Relaxed structures from a DFT study of Si (Fd-3m); in hydrostatic tension

They can include metastable forms, forms that only their symmetry keeps from distorting, and reference structures, such as a clean host or a free molecule. Many lattices were held, and may come from another functional.

The crystal (Si), relaxed in r2SCAN with its hydrostatic tensile strain held at 0.8%:
{"group": "Fd-3m", "origin": 2, "cell": {"a": 5.484}, "sites": [["Si", "8b", 0.125, 0.125, 0.625]]}

The crystal (Si), relaxed in r2SCAN with its hydrostatic tensile strain held at 2%:
{"group": "Fd-3m", "origin": 2, "cell": {"a": 5.549}, "sites": [["Si", "8b", 0.125, 0.125, 0.625]]}

The crystal (Si), relaxed in r2SCAN with its hydrostatic tensile strain held at 4%:
{"group": "Fd-3m", "origin": 2, "cell": {"a": 5.658}, "sites": [["Si", "8b", 0.125, 0.125, 0.625]]}

The crystal (Si), relaxed in r2SCAN with its hydrostatic tensile strain held at 6%:
{"group": "Fd-3m", "origin": 2, "cell": {"a": 5.766}, "sites": [["Si", "8b", 0.125, 0.125, 0.625]]}

The crystal (Si), relaxed in r2SCAN with its hydrostatic tensile strain held at 8%:
{"group": "Fd-3m", "origin": 2, "cell": {"a": 5.875}, "sites": [["Si", "8b", 0.125, 0.125, 0.625]]}

The crystal (Si), relaxed in r2SCAN with its hydrostatic tensile strain held at 10%:
{"group": "Fd-3m", "origin": 2, "cell": {"a": 5.984}, "sites": [["Si", "8b", 0.125, 0.125, 0.625]]}

The crystal (Si), relaxed in r2SCAN with its hydrostatic tensile strain held at 12%:
{"group": "Fd-3m", "origin": 2, "cell": {"a": 6.093}, "sites": [["Si", "8b", 0.125, 0.125, 0.625]]}

The crystal (Si), relaxed in r2SCAN with its hydrostatic tensile strain held at 14%:
{"group": "Fd-3m", "origin": 2, "cell": {"a": 6.202}, "sites": [["Si", "8b", 0.125, 0.125, 0.625]]}

The crystal (Si), relaxed in r2SCAN with its hydrostatic tensile strain held at 16%:
{"group": "Fd-3m", "origin": 2, "cell": {"a": 6.31}, "sites": [["Si", "8b", 0.125, 0.125, 0.625]]}

The crystal (Si), relaxed in r2SCAN with its hydrostatic tensile strain held at 18%:
{"group": "Fd-3m", "origin": 2, "cell": {"a": 6.419}, "sites": [["Si", "8b", 0.125, 0.125, 0.625]]}

The crystal (Si), relaxed in PBEsol with its hydrostatic tensile strain held at 0.8%:
{"group": "Fd-3m", "origin": 2, "cell": {"a": 5.479}, "sites": [["Si", "8b", 0.125, 0.125, 0.625]]}

The crystal (Si), relaxed in PBEsol with its hydrostatic tensile strain held at 2%:
{"group": "Fd-3m", "origin": 2, "cell": {"a": 5.545}, "sites": [["Si", "8b", 0.125, 0.125, 0.625]]}

The crystal (Si), relaxed in PBEsol with its hydrostatic tensile strain held at 4%:
{"group": "Fd-3m", "origin": 2, "cell": {"a": 5.653}, "sites": [["Si", "8b", 0.125, 0.125, 0.625]]}

The crystal (Si), relaxed in PBEsol with its hydrostatic tensile strain held at 6%:
{"group": "Fd-3m", "origin": 2, "cell": {"a": 5.762}, "sites": [["Si", "8b", 0.125, 0.125, 0.625]]}

The crystal (Si), relaxed in PBEsol with its hydrostatic tensile strain held at 8%:
{"group": "Fd-3m", "origin": 2, "cell": {"a": 5.871}, "sites": [["Si", "8b", 0.125, 0.125, 0.625]]}

The crystal (Si), relaxed in PBEsol with its hydrostatic tensile strain held at 10%:
{"group": "Fd-3m", "origin": 2, "cell": {"a": 5.979}, "sites": [["Si", "8b", 0.125, 0.125, 0.625]]}

The crystal (Si), relaxed in PBEsol with its hydrostatic tensile strain held at 12%:
{"group": "Fd-3m", "origin": 2, "cell": {"a": 6.088}, "sites": [["Si", "8b", 0.125, 0.125, 0.625]]}

The crystal (Si), relaxed in PBEsol with its hydrostatic tensile strain held at 14%:
{"group": "Fd-3m", "origin": 2, "cell": {"a": 6.197}, "sites": [["Si", "8b", 0.125, 0.125, 0.625]]}

The crystal (Si), relaxed in PBEsol with its hydrostatic tensile strain held at 16%:
{"group": "Fd-3m", "origin": 2, "cell": {"a": 6.306}, "sites": [["Si", "8b", 0.125, 0.125, 0.625]]}

The crystal (Si), relaxed in PBEsol with its hydrostatic tensile strain held at 18%:
{"group": "Fd-3m", "origin": 2, "cell": {"a": 6.414}, "sites": [["Si", "8b", 0.125, 0.125, 0.625]]}

The crystal (Si), relaxed in RPBE with its hydrostatic tensile strain held at 0.8%:
{"group": "Fd-3m", "origin": 2, "cell": {"a": 5.542}, "sites": [["Si", "8b", 0.125, 0.125, 0.625]]}

The crystal (Si), relaxed in RPBE with its hydrostatic tensile strain held at 2%:
{"group": "Fd-3m", "origin": 2, "cell": {"a": 5.608}, "sites": [["Si", "8b", 0.125, 0.125, 0.625]]}

The crystal (Si), relaxed in RPBE with its hydrostatic tensile strain held at 4%:
{"group": "Fd-3m", "origin": 2, "cell": {"a": 5.718}, "sites": [["Si", "8b", 0.125, 0.125, 0.625]]}

The crystal (Si), relaxed in RPBE with its hydrostatic tensile strain held at 6%:
{"group": "Fd-3m", "origin": 2, "cell": {"a": 5.828}, "sites": [["Si", "8b", 0.125, 0.125, 0.625]]}

The crystal (Si), relaxed in RPBE with its hydrostatic tensile strain held at 8%:
{"group": "Fd-3m", "origin": 2, "cell": {"a": 5.937}, "sites": [["Si", "8b", 0.125, 0.125, 0.625]]}

The crystal (Si), relaxed in RPBE with its hydrostatic tensile strain held at 10%:
{"group": "Fd-3m", "origin": 2, "cell": {"a": 6.047}, "sites": [["Si", "8b", 0.125, 0.125, 0.625]]}

The crystal (Si), relaxed in RPBE with its hydrostatic tensile strain held at 12%:
{"group": "Fd-3m", "origin": 2, "cell": {"a": 6.157}, "sites": [["Si", "8b", 0.125, 0.125, 0.625]]}

The crystal (Si), relaxed in RPBE with its hydrostatic tensile strain held at 14%:
{"group": "Fd-3m", "origin": 2, "cell": {"a": 6.267}, "sites": [["Si", "8b", 0.125, 0.125, 0.625]]}

The crystal (Si), relaxed in RPBE with its hydrostatic tensile strain held at 16%:
{"group": "Fd-3m", "origin": 2, "cell": {"a": 6.377}, "sites": [["Si", "8b", 0.125, 0.125, 0.625]]}

The crystal (Si), relaxed in RPBE with its hydrostatic tensile strain held at 18%:
{"group": "Fd-3m", "origin": 2, "cell": {"a": 6.487}, "sites": [["Si", "8b", 0.125, 0.125, 0.625]]}
